Relaxed structures: Fd-3m C(111) on Pn-3m SiC2N4(111)

13 cells of C(111) on 1 of SiC2N4(111), with [4-1-3] along [10-1]; the film is strained by +3.5% and +3.5% in the plane and −0.4% along its normal. The learned potential PET-MAD placed the film on the substrate, for up to three pairs of terminations. DFT then relaxed up to 6 Å on each side of the interface, with the rest of the substrate held and the rest of the film rigid, and the same atoms of each slab alone.

The slab of Pn-3m SiC2N4(111) alone (20 C, 40 N and 10 Si atoms), relaxed in r2SCAN+rVV10:
70
Lattice="9.3895 0 0 -4.6948 8.1316 0 0 0 30.24" pbc="T T F"
N 8.855 0.623 6.906
C 9.133 0.301 8.026
N -1.082 3.932 8.091
N 6.016 3.112 8.217
C 7.15 3.517 8.183
N 1.472 5.182 8.282
Si -0.161 5.287 8.309
N -0.875 6.764 8.309
N 3.306 3.602 8.432
C 2.371 4.34 8.383
C -0.584 7.964 8.427
N 4.302 0.99 8.529
Si 4.575 2.593 8.993
N -4.641 8.079 9.193
N 4.727 2.706 10.631
Si -4.692 8.13 10.817
N 0.006 1.569 11.488
N -3.329 7.33 11.457
N 3.333 7.343 11.464
C 0 2.711 11.848
C 4.695 2.711 11.848
C -2.347 6.776 11.848
C 2.347 6.776 11.848
N 0 3.844 12.248
N -1.366 6.21 12.248
N 1.366 6.21 12.248
Si 0 5.421 12.806
N 4.695 2.711 13.05
N 0 5.421 14.479
Si 4.695 2.711 14.723
N 3.329 1.922 15.28
N 6.061 1.922 15.28
N 4.695 4.288 15.28
C 2.347 1.355 15.681
C 7.042 1.355 15.681
C 0 5.421 15.681
C 4.695 5.421 15.681
N 1.366 0.789 16.082
N 8.024 0.789 16.082
N 4.695 6.554 16.082
Si 0 0 16.639
N 0 5.421 16.883
N 0 0 18.312
Si 0 5.421 18.556
N -1.366 4.632 19.114
N 1.366 4.632 19.114
N 0 6.998 19.114
C 0 0 19.514
C 4.695 0 19.514
C -2.347 4.066 19.514
C 2.347 4.066 19.514
N 4.651 1.165 19.783
N 6.027 3.519 19.843
N 3.299 3.524 20.009
Si 4.7 2.698 20.53
N 9.343 0.004 20.721
N 4.799 2.549 22.184
Si 0.434 0.206 22.291
C -1.552 7.395 22.526
N -2.633 7.874 22.472
C 5.776 1.808 22.584
N -0.416 6.952 22.605
C 0.264 3.002 22.744
N 0.089 4.215 22.736
N 0.389 1.826 22.785
Si 0.644 5.743 22.767
N 6.663 1.118 22.957
N 2.209 5.999 23.104
C 3.184 6.732 23.172
N 4.23 7.297 23.288

The strained slab of Fd-3m C(111) alone (182 C and 13 H atoms), relaxed in r2SCAN+rVV10:
195
Lattice="9.3895 0 0 -4.6948 8.1316 0 0 0 26.88" pbc="T T F"
C 7.647 0.165 6.624
C 0.785 0.793 6.628
C 3.312 1.417 6.628
C 5.839 2.041 6.62
C -1.02 2.667 6.618
C 1.506 3.293 6.624
C 4.035 3.919 6.622
C 6.562 4.547 6.621
C -0.296 5.17 6.621
C 2.229 5.794 6.624
C 4.757 6.423 6.626
C -2.103 7.048 6.621
C 0.423 7.67 6.624
C 6.202 0.581 6.892
C -0.66 1.207 6.894
C 1.868 1.834 6.898
C 4.395 2.461 6.893
C 6.924 3.086 6.889
C 0.061 3.71 6.891
C 2.589 4.335 6.894
C 5.116 4.963 6.896
C -1.741 5.588 6.889
C 0.786 6.213 6.892
C 3.312 6.837 6.893
C -3.548 7.464 6.896
C -1.02 8.09 6.893
C 6.201 0.573 8.557
C -0.66 1.199 8.559
C 1.868 1.826 8.561
C 4.394 2.451 8.56
C 6.925 3.075 8.558
C 0.06 3.704 8.56
C 2.589 4.328 8.559
C 5.116 4.95 8.56
C -1.744 5.58 8.558
C 0.786 6.204 8.559
C 3.312 6.831 8.558
C -3.549 7.455 8.558
C -1.02 8.081 8.557
C 2.229 0.366 9.047
C 4.757 0.992 9.049
C 7.283 1.617 9.047
C 0.423 2.245 9.05
C 2.95 2.87 9.049
C 5.48 3.491 9.05
C -1.385 4.122 9.046
C -3.19 5.996 9.047
C -0.66 6.62 9.049
C 1.868 7.247 9.049
C 4.398 7.871 9.047
C 1.145 4.744 9.051
C 3.672 5.372 9.05
C 2.228 0.368 10.599
C 4.756 0.993 10.599
C 7.284 1.619 10.599
C 0.423 2.244 10.599
C 2.95 2.87 10.599
C 5.478 3.495 10.599
C -1.383 4.121 10.599
C 1.145 4.746 10.599
C 3.673 5.372 10.599
C -3.189 5.997 10.599
C -0.661 6.623 10.599
C 1.867 7.248 10.599
C 4.395 7.874 10.599
C 7.645 0.159 11.11
C 0.784 0.785 11.11
C 3.312 1.41 11.11
C 5.84 2.036 11.11
C -1.022 2.661 11.11
C 1.506 3.287 11.11
C 4.034 3.912 11.11
C 6.562 4.538 11.11
C -0.3 5.163 11.11
C 2.228 5.789 11.11
C 4.756 6.414 11.11
C -2.106 7.04 11.11
C 0.422 7.665 11.11
C 7.645 0.159 12.645
C 0.784 0.785 12.645
C 3.312 1.41 12.645
C 5.84 2.036 12.645
C -1.022 2.661 12.645
C 1.506 3.287 12.645
C 4.034 3.912 12.645
C 6.562 4.538 12.645
C -0.3 5.163 12.645
C 2.228 5.789 12.645
C 4.756 6.414 12.645
C -2.106 7.04 12.645
C 0.422 7.665 12.645
C 6.201 0.576 13.156
C -0.661 1.202 13.156
C 1.867 1.827 13.156
C 4.395 2.453 13.156
C 6.923 3.078 13.156
C 0.061 3.704 13.156
C 2.589 4.329 13.156
C 5.117 4.955 13.156
C -1.744 5.58 13.156
C 0.784 6.206 13.156
C 3.312 6.831 13.156
C -3.55 7.457 13.156
C -1.022 8.082 13.156
C 6.201 0.576 14.691
C -0.661 1.202 14.691
C 1.867 1.827 14.691
C 4.395 2.453 14.691
C 6.923 3.078 14.691
C 0.061 3.704 14.691
C 2.589 4.329 14.691
C 5.117 4.955 14.691
C -1.744 5.58 14.691
C 0.784 6.206 14.691
C 3.312 6.831 14.691
C -3.55 7.457 14.691
C -1.022 8.082 14.691
C 2.228 0.368 15.202
C 4.756 0.993 15.202
C 7.284 1.619 15.202
C 0.423 2.244 15.202
C 2.95 2.87 15.202
C 5.478 3.495 15.202
C -1.383 4.121 15.202
C 1.145 4.746 15.202
C 3.673 5.372 15.202
C -3.189 5.997 15.202
C -0.661 6.623 15.202
C 1.867 7.248 15.202
C 4.395 7.874 15.202
C 2.228 0.367 16.735
C 4.756 0.993 16.735
C 7.284 1.619 16.735
C 0.423 2.244 16.735
C 2.95 2.869 16.735
C 5.478 3.495 16.735
C -1.383 4.12 16.735
C 1.145 4.746 16.735
C 3.673 5.372 16.735
C -3.189 5.997 16.735
C -0.661 6.622 16.735
C 1.867 7.248 16.735
C 4.395 7.874 16.735
C 7.645 0.159 17.246
C 0.784 0.784 17.246
C 3.312 1.41 17.246
C 5.84 2.035 17.246
C -1.022 2.661 17.246
C 1.506 3.286 17.246
C 4.034 3.912 17.246
C 6.562 4.537 17.246
C -0.3 5.163 17.246
C 2.228 5.788 17.246
C 4.756 6.414 17.246
C -2.105 7.039 17.246
C 0.423 7.665 17.246
C 7.646 0.159 18.784
C 0.784 0.784 18.784
C 3.312 1.41 18.784
C 5.84 2.035 18.784
C -1.022 2.661 18.784
C 1.506 3.287 18.784
C 4.034 3.912 18.784
C 6.562 4.537 18.784
C -0.299 5.163 18.784
C 2.229 5.788 18.784
C 4.757 6.414 18.784
C -2.105 7.04 18.784
C 0.423 7.665 18.784
C 6.201 0.576 19.264
C -0.66 1.202 19.264
C 1.867 1.827 19.264
C 4.395 2.453 19.264
C 6.923 3.078 19.264
C 0.062 3.704 19.264
C 2.59 4.329 19.264
C 5.118 4.955 19.264
C -1.744 5.58 19.264
C 0.784 6.206 19.264
C 3.312 6.831 19.264
C -3.55 7.457 19.264
C -1.022 8.082 19.264
H 6.202 0.577 20.363
H -0.659 1.203 20.363
H 1.868 1.828 20.363
H 4.396 2.454 20.363
H 6.924 3.079 20.363
H 0.063 3.705 20.363
H 2.591 4.33 20.363
H 5.119 4.956 20.363
H -1.743 5.581 20.363
H 0.785 6.207 20.363
H 3.313 6.832 20.363
H -3.549 7.458 20.363
H -1.021 8.083 20.363
